Relaxed structures from a DFT study of randomly placed interstitial O atoms in Pd2Si (P-62m); 12.2 per 100 lattice sites

They can include metastable forms, forms that only their symmetry keeps from distorting, and reference structures, such as a clean host or a free molecule. Many lattices were held, and may come from another functional. Learned potentials proposed many of the starting structures, and made any amorphous part.

A periodic cell (23 O, 126 Pd and 63 Si atoms), relaxed in PBEsol with the lattice free:
212
Lattice="0.3294 -12.0233 6.6668 -10.5164 6.2369 6.5604 -10.2514 -5.6872 -9.9273" pbc="T T T"
Si -10.19 -5.713 -8.408
Si -13.439 -3.697 -6.813
Si -10.159 -9.766 -6.721
Pd -11.795 -5.457 -6.687
Pd -9.298 -4.14 -6.463
Pd -9.36 -6.923 -6.405
Pd -10.989 -11.532 -5.08
O -12.929 -7.208 -5.021
Pd -14.102 -5.11 -4.965
Pd -11.697 -3.166 -5
Pd -10.939 -8.558 -4.903
Si -10.302 -5.532 -4.835
Pd -14.677 -1.88 -4.695
Pd -8.036 -9.126 -4.55
Pd -7.378 -5.987 -4.518
Pd -5.596 -3.657 -4.476
Si -17.129 -1.673 -3.823
Pd -16.084 -3.978 -3.591
Pd -19.476 -0.944 -3.58
Si -13.66 -7.731 -3.531
Pd -15.914 -6.854 -3.482
Pd -9.358 -3.912 -3.367
Si -10.363 -1.604 -3.43
Pd -8.764 -11.672 -3.338
Pd -12.704 -10.068 -3.311
Pd -9.546 -6.961 -3.208
Pd -11.946 -5.274 -3.162
Si -13.611 -3.442 -3.236
Si -10.22 -13.607 -3.062
Si -10.173 -9.756 -3.062
Si -6.533 -7.789 -3.085
Pd -12.683 -1.218 -3.054
Si -6.99 -3.448 -2.698
Pd -11.794 -15.604 -2.133
Pd -4.14 -3.546 -1.956
Pd -18.005 -3.058 -2.033
Pd -11.936 -7.763 -1.947
Pd -18.242 0.866 -1.923
Si -13.599 -11.673 -1.783
Si -16.846 -5.285 -1.754
Pd -15.349 -1.813 -1.848
Pd -8.49 -1.787 -1.829
Si -14.172 0.355 -1.758
Si -6.635 -11.975 -1.723
Pd -10.999 -11.648 -1.694
Pd -7.658 -5.464 -1.694
Pd -7.562 -14.299 -1.624
Pd -7.787 -9.951 -1.585
Pd -14.822 -9.016 -1.621
O -13.736 -4.071 -1.639
O -20.192 -2.737 -1.641
O -9.946 -14.335 -1.493
O -9.903 -8.993 -1.499
O -7.339 -7.755 -1.528
Pd -14.235 -6.257 -1.497
Si -10.218 -5.343 -1.536
Pd -11.16 -3.025 -1.278
Pd -10.675 -0.243 -1.299
O -6.209 -3.207 -1.113
O -17.971 -1.146 -0.925
O -16.625 1.703 -0.754
Pd -5.964 -1.072 -0.494
Si -3.023 -2.161 -0.272
O -14.464 -14.771 -0.241
Pd -15.291 -11.552 -0.173
Si -16.766 -9.587 -0.191
Pd -13.101 -1.153 -0.222
Pd -1.636 -0.21 -0.24
Pd -12.524 -13.211 -0.06
Pd -12.712 -10.122 -0.059
Pd -9.401 -7.139 -0.079
Si -13.851 -3.415 -0.058
Pd -8.736 -11.773 0.047
Pd -5.62 -10.222 -0.01
Si -10.185 -9.847 0.012
Si -6.537 -7.908 0.015
Si -13.346 -7.802 0.038
Pd -19.009 -5.208 0.036
Si -10.149 -13.689 0.117
Pd -5.705 -13.281 0.113
Pd -16.477 -6.594 0.072
Pd -5.117 -5.883 0.079
Pd -11.933 -5.779 0.12
Pd -16.377 -3.726 0.119
O -17.807 -8.344 0.181
Pd -2.326 -4.448 0.153
Si -6.686 -15.547 0.319
Pd -9.2 -4.189 0.327
Si -6.743 -4.108 0.272
Si -9.853 -1.843 0.339
Pd -8.403 0.084 0.304
Pd -15.567 0.256 0.369
Si -17.197 -1.492 0.504
O -4.354 -1.971 0.678
Pd -11.368 0.676 1.143
Pd -17.687 -11.253 1.365
Si -6.779 -11.697 1.482
Pd -7.988 -9.283 1.452
O -14.311 -7.6 1.451
Pd -8.111 -13.944 1.555
Si -13.592 -11.691 1.63
Pd -11.027 -11.608 1.647
Pd -3.805 -11.615 1.583
Pd -11.29 -8.332 1.599
Pd -14.403 -5.045 1.612
Pd -12.091 -3.452 1.604
Pd -15.348 -9.571 1.717
Pd -4.619 -8.206 1.729
Pd -7.518 -6.175 1.658
Si -10.147 -5.969 1.737
Pd -7.628 -2.324 1.667
Si -6.431 -0.128 1.681
Si -13.658 0.176 1.733
Pd -3.885 0.162 1.699
Si -3.347 -5.992 1.765
Si -17.333 -5.13 1.8
Pd -1.535 -2.069 1.762
Pd -14.892 -2.004 1.796
O -10.694 -1.514 1.804
Pd -19.016 -7.695 1.852
Pd -4.975 -3.657 1.939
O -9.403 1.426 2.053
Pd -16.541 -7.07 2.943
Si -13.521 3.861 2.86
Pd -19.677 -10.052 3.047
Si -13.639 -7.712 3.043
Pd -8.566 -11.637 3.087
Pd -5.788 -10.321 3.111
Si -10.073 -9.831 3.114
Si -17.263 -9.482 3.141
Pd -12.051 -5.864 3.068
Pd -5.889 -13.151 3.193
Pd -15.586 -11.687 3.215
Pd -12.953 -10.126 3.203
Si -6.734 -7.923 3.165
Pd -2.407 -4.275 3.182
Pd -9.415 -4.198 3.212
Si -6.938 -4.112 3.177
Si -3.358 -9.885 3.345
Pd -2.352 -7.62 3.325
Pd -5.227 -5.984 3.346
Si -3.335 -1.971 3.341
Pd -8.416 -0.101 3.287
Pd -6.16 1.5 3.326
Si -10.304 2.097 3.289
Pd -9.303 -7.584 3.388
Pd -16.129 -3.839 3.444
Si -13.709 -3.609 3.43
Si -10.15 -1.766 3.429
Pd -15.461 0.284 3.432
Pd -12.615 1.622 3.361
Pd -12.749 -1.325 3.495
Pd -5.598 -1.246 3.562
O -6.816 3.567 4.42
Pd -3.51 -12.836 4.526
O -11.084 -10.167 4.461
Pd -14.958 -8.856 4.636
Pd -14.598 -6.063 4.569
O -6.792 -3.155 4.616
O -2.984 -10.671 4.845
O -6.639 -8.505 4.802
Pd -7.669 -5.887 4.774
Si -10.37 -5.795 4.839
Si -6.856 -11.653 4.871
Si -3.275 -5.898 4.899
Pd -4.515 -3.677 4.886
Pd -0.828 -9.277 5.021
Pd -4.443 -8.162 4.98
Pd -12.138 -7.836 5.013
O -13.212 -4.165 5.006
Pd -10.858 0.094 5.009
Pd -14.988 -1.885 5.118
Si -13.686 0.268 5.06
Pd -8.799 2.163 5.143
Pd -11.374 3.576 5.077
Pd -11.176 -3.075 5.154
Si -7.155 0.099 5.155
Pd -8.449 -9.853 5.254
Pd -8.683 -1.932 5.365
Si -10.678 -9.705 6.103
Si -6.852 -4.013 6.123
Si -6.86 -7.644 6.307
Pd -9.407 -7.484 6.312
Si -3.349 -9.879 6.358
Pd -13.117 -10.103 6.526
Pd -5.284 -5.741 6.484
Pd -9.305 -4.459 6.544
Pd -2.382 -7.533 6.596
Si -13.825 -7.298 6.618
Si -13.75 -3.586 6.551
Pd -5.605 -10.453 6.736
Pd -12.766 -1.322 6.728
Pd -11.849 -5.837 6.78
Si -10.414 2.046 6.856
Si -10.304 -1.765 7.085
Pd -8.71 0.162 7.08
Pd -7.399 -2.641 7.803
Pd -5.04 -8.013 7.892
Pd -7.65 -9.053 7.987
O -13.858 -8.393 7.953
Pd -11.096 -8.499 8.234
Si -9.977 -6.076 8.202
Pd -7.523 -5.635 8.32
Pd -12.118 -3.61 8.284
Pd -11.203 0.237 8.364
O -9.885 -2.41 8.649
Si -6.72 -7.586 9.642
Pd -11.818 -6.15 9.662
Pd -9.107 -7.555 9.895
Pd -9.591 -4.365 9.868
Si -10.397 -1.472 10.004
Si -10.096 -6 11.404

A periodic cell (23 O, 126 Pd and 63 Si atoms), relaxed in PBEsol with the lattice free:
212
Lattice="-10.4354 5.8151 3.4568 0.0733 11.6037 -10.1194 -10.4134 -5.9068 -10.1632" pbc="T T T"
Si -10.369 6.075 -18.542
Pd -12.297 5.766 -17.093
Pd -9.739 4.468 -16.963
Si -13.782 7.739 -16.991
Si -10.377 1.928 -16.909
Pd -9.31 7.364 -16.781
Si -17.028 9.581 -16.103
Pd -11.688 8.134 -15.588
O -9.887 2.528 -15.321
Si -10.616 5.895 -15.306
Pd -14.866 9.207 -15.253
Pd -12.032 3.764 -15.131
Pd -7.368 6.264 -15.121
Pd -7.804 8.983 -15.129
Pd -14.037 6.551 -14.945
Pd -17.859 11.197 -14.568
Pd -18.476 8.276 -14.542
Si -14.253 3.751 -14.295
Si -10.658 1.792 -13.964
Pd -13.138 1.554 -13.832
Pd -9.587 7.402 -13.756
Si -10.665 9.457 -13.681
Pd -9.463 4.621 -13.51
Si -3.45 9.677 -13.452
Pd -11.972 5.876 -13.387
Pd -16.111 7.384 -13.447
Si -6.622 7.765 -13.419
Pd -5.85 10.071 -13.424
Pd -15.436 11.504 -13.355
Pd -12.972 9.981 -13.281
Si -17.144 9.585 -13
Si -13.699 7.675 -12.868
O -9.821 10.583 -12.837
Pd -14.562 5.169 -12.447
Pd -11.296 3.042 -12.182
O -7.539 7.354 -12.013
Pd -11.262 0.15 -11.89
Si -13.761 0.151 -11.93
Pd -8.301 2.326 -11.917
Pd -14.844 2.459 -11.855
Si -16.883 5.663 -11.866
O -3.169 10.341 -11.864
Pd -7.336 5.09 -11.782
Si -10.257 6.019 -11.828
Pd -18.241 7.474 -11.76
Pd -4.733 7.945 -11.807
Pd -11.44 8.22 -11.745
Pd -15.131 9.322 -11.589
Si -13.73 11.651 -11.633
Si -7.133 11.65 -11.589
Pd -11.215 11.883 -11.608
Pd -15.093 13.807 -11.634
Pd -18.382 3.897 -11.495
Pd -8.259 9.512 -11.545
O -18.019 9.828 -11.475
O -13.645 6.957 -11.259
O -12.752 4.437 -11.159
Si -16.93 2.084 -10.788
Si -10.455 -1.814 -10.448
Si -6.892 7.646 -10.354
Pd -12.853 -1.48 -10.315
Pd -15.446 0.126 -10.296
Si -10.347 1.825 -10.307
Pd -9.508 4.517 -10.319
Si -3.489 9.618 -10.287
Pd -8.819 -0.003 -10.225
Si -6.72 3.541 -10.212
Pd -12.825 1.531 -10.123
Pd -19.59 5.856 -10.122
Pd -9.439 7.366 -10.077
Pd -5.943 9.825 -10.132
Pd -6.28 13.368 -10.063
Si -13.776 3.861 -9.99
Pd -16.126 4.298 -10.025
Pd -5.266 5.835 -10.018
Si -17.136 9.469 -10.025
Si -10.477 9.632 -9.957
Pd -12.896 10.047 -10.019
Pd -1.612 11.394 -9.984
Pd -15.585 11.554 -10.023
Pd -2.711 7.388 -9.949
Pd -12.967 13.231 -9.914
Pd -16.342 7.244 -9.807
Si -14.012 7.679 -9.762
Pd -8.984 11.441 -9.832
Si -10.457 13.39 -9.835
Pd -11.851 5.968 -9.746
O -10.371 2.959 -9.098
O -10.122 -2.444 -8.895
Pd -15.108 -2.171 -8.886
Pd -17.64 1.149 -8.818
O -7.68 3.647 -8.8
Pd -4.11 11.355 -8.798
Pd -12.293 -3.739 -8.747
Pd -4.807 3.48 -8.59
Pd -19.143 3.572 -8.633
Si -17.727 5.714 -8.63
Si -7.081 -0.23 -8.473
Si -13.761 0.05 -8.537
Pd -7.606 6.174 -8.466
Pd -7.946 9.11 -8.496
Si -6.907 11.468 -8.471
Pd -15.027 2.185 -8.429
O -10.655 8.967 -8.359
Pd -7.681 -2.539 -8.332
Si -10.045 5.823 -8.319
Pd -1.282 9.172 -8.304
Pd -15.16 9.39 -8.289
Si -13.869 11.574 -8.269
Pd -8.297 13.524 -8.321
Pd -11.08 0.204 -8.192
Pd -12.336 3.511 -8.155
Pd -14.371 5.663 -8.227
Si -3.527 5.886 -8.242
Pd -4.872 8.126 -8.167
Pd -11.308 11.826 -8.192
Pd -11.471 14.822 -8.064
Pd -8.652 1.701 -7.961
Pd -12.665 7.994 -7.904
O -4.745 13.293 -7.693
O -17.742 -1.561 -7.484
Si -10.467 -2.076 -7.229
Si -6.932 3.722 -7.205
Pd -13.035 -1.635 -7.124
Pd -16.705 4.156 -7.146
Si -3.419 9.76 -7.061
Pd -20.112 1.293 -7.048
Pd -5.851 1.386 -7.034
Pd -2.575 4.13 -6.795
Pd -5.451 5.616 -6.848
Pd -11.808 5.766 -6.788
Pd -16.539 7.101 -6.806
Si -6.922 7.737 -6.779
Si -10.601 9.702 -6.806
Pd -8.914 11.297 -6.752
Pd -15.499 -0.126 -6.741
Si -3.514 1.837 -6.685
Si -16.928 1.858 -6.704
Si -14.114 3.603 -6.674
Pd -5.79 -1.6 -6.587
Pd -8.671 -0.565 -6.592
Pd -9.432 4.192 -6.586
Pd -2.645 7.507 -6.569
Pd -12.98 1.373 -6.549
Pd -9.28 7.267 -6.548
Pd -6.358 10.154 -6.517
Pd -12.97 10.255 -6.455
Si -10.674 13.284 -6.403
Si -10.402 1.731 -6.314
O -9.16 13.954 -6.323
Pd -9.506 16.108 -6.298
Si -14.163 7.4 -6.243
Pd -6.233 13.021 -6.211
O -18.279 1.256 -5.952
O -4.271 10.403 -5.691
Pd -15.076 5.281 -5.352
Pd -11.342 -0.698 -5.341
Pd -7.711 2.487 -5.316
Si -6.576 0.088 -5.157
Pd -11.706 3.39 -5.218
Pd -4.769 3.43 -5.18
Si -3.604 5.691 -5.194
Pd -0.99 5.777 -5.155
Pd -5.208 7.768 -5.097
Pd -11.317 8.323 -5.051
Si -13.808 -0.228 -5.029
Pd -15.29 2.145 -4.989
Pd -7.593 5.632 -4.983
Si -10.349 5.706 -4.984
Pd -4.064 -0.006 -4.946
Pd -8.628 9.334 -4.782
Si -7.373 11.632 -4.779
O -10.046 1.064 -4.706
O -13.306 7.18 -4.741
Pd -11.317 11.748 -4.735
O -13.344 4.542 -4.233
Si -7.179 7.63 -3.72
Pd -8.247 0.035 -3.598
Si -6.788 3.874 -3.598
Pd -9.504 4.064 -3.474
Pd -6.234 9.881 -3.51
Pd -13.062 1.482 -3.38
Pd -5.919 1.581 -3.4
Si -10.677 1.932 -3.355
Pd -2.638 4.388 -3.358
Pd -5.204 5.702 -3.371
Pd -9.518 7.032 -3.309
Si -17.08 1.869 -3.249
Si -10.523 9.697 -3.239
Pd -9.053 11.624 -3.195
Si -3.627 2.125 -3.139
Pd -11.895 5.717 -3.019
Si -13.834 3.813 -2.832
O -7.347 3.591 -2.056
Pd -0.955 2.688 -1.992
O -7.22 7.288 -2.038
O -2.908 1.553 -1.664
O -10.128 8.885 -1.737
Pd -8.923 1.947 -1.617
Pd -11.675 3.261 -1.612
Pd -4.897 3.642 -1.604
Si -10.133 5.414 -1.542
Pd -4.864 0.184 -1.413
Pd -12.467 7.895 -1.377
Pd -7.56 5.371 -0.766
Si -10.515 9.771 -0.272
Si -3.681 2.009 -0.151
Pd -12.03 5.515 -0.064
Pd -9.618 6.944 0.187
Pd -9.57 3.964 0.294
Si -7.113 3.913 1.019
Si -10.534 5.525 1.814

A periodic cell (126 Pd and 63 Si atoms), relaxed in PBEsol with the lattice free:
189
Lattice="-0.0064 -11.1415 6.9936 -9.6291 5.564 6.9917 -9.6341 -5.5738 -10.4864" pbc="T T T"
Si -9.634 -5.573 -8.74
Si -9.636 -9.287 -6.992
Pd -8.789 -7.043 -6.992
Pd -11.327 -5.575 -6.99
Pd -8.786 -4.104 -6.991
Si -12.843 -3.718 -6.99
Pd -10.313 -11.146 -5.242
Pd -7.697 -8.946 -5.243
Pd -10.904 -7.775 -5.243
Pd -13.52 -5.578 -5.242
Si -9.632 -5.575 -5.244
Pd -7.099 -5.576 -5.243
Pd -10.904 -3.378 -5.243
Pd -14.115 -2.204 -5.243
Si -9.636 -13.001 -3.491
Pd -8.12 -11.143 -3.495
Pd -12 -9.677 -3.493
Si -9.636 -9.287 -3.493
Si -12.844 -7.433 -3.492
Si -6.423 -7.429 -3.491
Pd -8.789 -7.044 -3.494
Pd -11.327 -5.576 -3.497
Pd -4.906 -5.572 -3.495
Pd -15.207 -4.108 -3.495
Pd -8.787 -4.105 -3.495
Si -12.843 -3.719 -3.496
Si -6.422 -3.716 -3.495
Si -16.051 -1.864 -3.491
Si -9.63 -1.86 -3.492
Si -3.209 -1.857 -3.491
Pd -11.997 -1.475 -3.496
Pd -10.912 -14.52 -1.746
Pd -7.701 -13.341 -1.746
Si -12.847 -11.147 -1.746
Pd -10.312 -11.149 -1.745
Si -6.426 -11.143 -1.747
Pd -14.119 -8.95 -1.746
Pd -7.697 -8.947 -1.746
Pd -10.907 -7.773 -1.746
Si -16.054 -5.579 -1.748
Pd -13.52 -5.58 -1.747
Si -9.635 -5.575 -1.748
Pd -7.099 -5.576 -1.747
Pd -17.326 -3.383 -1.747
Pd -10.907 -3.379 -1.748
Pd -4.482 -3.376 -1.748
Pd -14.113 -2.205 -1.747
Pd -7.694 -2.201 -1.748
Pd -16.728 -0.01 -1.747
Si -12.84 -0.006 -1.748
Pd -10.306 -0.008 -1.747
Si -6.429 -14.856 0.002
Si -9.637 -13.002 0.007
Pd -12.003 -12.616 0.003
Pd -5.582 -12.613 0.002
Pd -14.541 -11.148 0.002
Pd -8.12 -11.144 0.002
Pd -12 -9.677 0.001
Pd -5.579 -9.674 0.003
Si -16.057 -9.291 0.003
Si -9.636 -9.287 0.001
Si -12.845 -7.433 0.005
Si -6.423 -7.43 0.006
Pd -15.21 -7.047 0.002
Pd -8.789 -7.044 0.002
Pd -17.748 -5.58 0.001
Pd -11.328 -5.576 0.001
Pd -4.906 -5.573 -0.001
Pd -15.208 -4.109 0.001
Pd -8.787 -4.105 0
Pd -2.365 -4.102 0.001
Si -12.844 -3.719 0.002
Si -6.423 -3.716 -0.001
Si -16.052 -1.865 0.004
Si -9.631 -1.861 0.004
Si -3.209 -1.858 0.002
Pd -11.997 -1.476 0.001
Pd -5.576 -1.473 -0.002
Pd -14.535 -0.007 -0.001
Pd -8.113 -0.004 0
Pd -1.692 -0.001 -0.003
Si -12.847 -11.146 1.749
Si -6.426 -11.144 1.749
Pd -7.698 -8.948 1.749
Pd -10.907 -7.774 1.75
Pd -4.485 -7.77 1.749
Si -16.055 -5.578 1.749
Si -9.634 -5.575 1.748
Pd -7.099 -5.575 1.749
Si -3.213 -5.572 1.748
Pd -10.905 -3.379 1.749
Pd -4.486 -3.376 1.748
Pd -14.115 -2.205 1.749
Pd -7.691 -2.204 1.748
Pd -1.274 -2.197 1.748
Si -12.842 -0.007 1.747
Pd -10.307 -0.009 1.748
Si -6.419 -0.005 1.747
Pd -3.885 -0.007 1.748
Pd -14.113 2.189 1.748
Pd -7.699 -13.343 1.751
Pd -16.734 -11.154 1.751
Pd -10.313 -11.147 1.75
Pd -3.891 -11.147 1.751
Pd -14.118 -8.951 1.75
Pd -17.328 -7.777 1.751
Pd -13.521 -5.58 1.751
Pd -5.582 -12.614 3.499
Pd -14.541 -11.148 3.498
Pd -8.12 -11.145 3.497
Pd -18.421 -9.681 3.498
Pd -12 -9.677 3.499
Pd -5.579 -9.674 3.497
Si -16.057 -9.292 3.498
Si -9.636 -9.288 3.498
Si -3.215 -9.285 3.498
Si -12.845 -7.434 3.502
Si -6.424 -7.43 3.5
Pd -15.211 -7.048 3.498
Pd -8.789 -7.045 3.496
Pd -2.368 -7.041 3.497
Pd -11.327 -5.577 3.497
Pd -4.906 -5.574 3.497
Pd -15.208 -4.109 3.497
Pd -8.787 -4.106 3.498
Pd -2.366 -4.103 3.495
Si -12.844 -3.72 3.497
Si -6.422 -3.717 3.498
Si -9.631 -1.862 3.5
Si -3.21 -1.859 3.5
Pd -11.997 -1.477 3.496
Pd -5.575 -1.473 3.497
Pd -8.114 -0.005 3.495
Pd -11.994 1.462 3.495
Pd -5.573 1.466 3.495
Si -9.63 1.852 3.494
Si -6.427 -11.143 5.245
Pd -3.892 -11.145 5.246
Pd -14.118 -8.952 5.246
Pd -7.697 -8.947 5.246
Pd -1.276 -8.944 5.245
Pd -10.905 -7.775 5.246
Pd -4.486 -7.772 5.246
Pd -13.521 -5.58 5.246
Si -9.633 -5.576 5.245
Pd -7.1 -5.579 5.246
Si -3.212 -5.572 5.244
Pd -10.906 -3.38 5.244
Pd -4.483 -3.377 5.244
Pd -14.114 -2.207 5.245
Pd -7.693 -2.203 5.244
Si -12.84 -0.007 5.243
Pd -10.307 -0.009 5.245
Si -6.42 -0.003 5.243
Pd -7.691 2.193 5.243
Pd -10.898 3.364 5.244
Pd -12 -9.678 6.994
Pd -5.579 -9.675 6.995
Si -9.636 -9.289 6.995
Si -3.215 -9.285 6.993
Si -12.845 -7.434 6.996
Si -6.424 -7.431 6.998
Pd -8.79 -7.045 6.995
Pd -2.368 -7.042 6.992
Pd -11.328 -5.577 6.992
Pd -4.906 -5.574 6.992
Pd -8.787 -4.106 6.992
Si -12.844 -3.72 6.994
Si -6.423 -3.717 6.992
Si -9.631 -1.862 6.995
Pd -11.997 -1.477 6.992
Pd -5.576 -1.473 6.991
Pd -8.114 -0.005 6.991
Si -9.63 1.851 6.994
Pd -8.784 4.095 6.993
Pd -7.697 -8.95 8.742
Pd -10.909 -7.773 8.742
Pd -4.485 -7.772 8.741
Si -9.635 -5.575 8.741
Pd -7.099 -5.576 8.741
Pd -10.906 -3.38 8.741
Pd -7.692 -2.204 8.74
Pd -10.307 -0.01 8.74
Si -6.423 -7.432 10.491
Pd -8.79 -7.046 10.487
Pd -11.327 -5.578 10.491
Pd -8.786 -4.107 10.49
Si -9.631 -1.863 10.493
Si -9.633 -5.578 12.236
